BeZn2CdSe4 (P-42m)

BeZn2CdSe4 was built from BeZn3Se4 (P-43m; itself a constructed crystal) by replacing 33.3% of the Zn by Cd in an ordered pattern.

How was it computed?
We optimised the atoms and lattice with plane-wave r2SCAN in our DFT code, keeping the symmetry. We then ran the hybrid HSE06 (VASP) on the result. For comparison we relaxed it with PBEsol (our DFT code).

Computing times, on virtual CPUs of a shared AMD EPYC server
Method | k-points | One run
r2SCAN (our DFT code) | 5×5×5 | 57 s on 1 CPU
PBEsol (our DFT code) | 5×5×5 | 27 s on 1 CPU
r2SCAN+D4 (our DFT code) | 5×5×5 | 25 s on 1 CPU
MN15-L (VASP) | 5×5×5 | not given
HSE06 (VASP) | 3×3×3 | not given
M08-HX (VASP) | 3×3×3 | not given
One run is the wall time to compute the 8-atom cell from scratch, at fixed geometry with those k-points, plus any analysis of its bands, orbitals and charges, which differs between methods.

Where are the atoms?
{"space_group": "P-42m (No. 111)", "abc_angstrom": [5.687, 5.687, 5.597], "angles": [90, 90, 90], "sites": [["Be", "1a", 0, 0, 0], ["Cd", "1d", 0.5, 0.5, 0], ["Zn", "2f", 0, 0.5, 0.5], ["Se", "4n", 0.2256, 0.2256, 0.753]]}

Be has 4 Se at 2.28 Å; Zn has 4 Se at 2.47 Å; Cd has 4 Se at 2.60 Å.

What is known of its stability?
At 0 K, r2SCAN finds no imaginary vibration at the zone centre. Its r2SCAN energy of mixing from BeZn3Se4 and BeCd3Se4 in the P-43m structure is +16 meV/atom.

What does the calculation predict?
Property | Method and value
Band gap (eV) | r2SCAN gives 1.97, HSE06 gives 2.48, PBEsol gives 1.38
Formation energy (eV/atom) | r2SCAN gives −0.809, PBEsol gives −0.642
Volume per atom (Å³) | r2SCAN gives 22.63, PBEsol gives 22.17
Mean static permittivity | r2SCAN gives 9.4, PBEsol gives 10.1
Bulk modulus (GPa) | PBEsol gives 64
Harmonic-mean electron mass (m_e) | r2SCAN gives 0.154, PBEsol gives 0.125

In r2SCAN the gap is direct; the valence edge is mainly Se p; the conduction edge is mainly Zn s and Se s. M08-HX typically makes a semiconductor's gap 2.1 eV too wide. The hybrid M08-HX in the program VASP disagrees on the band gap, giving 4.90 eV.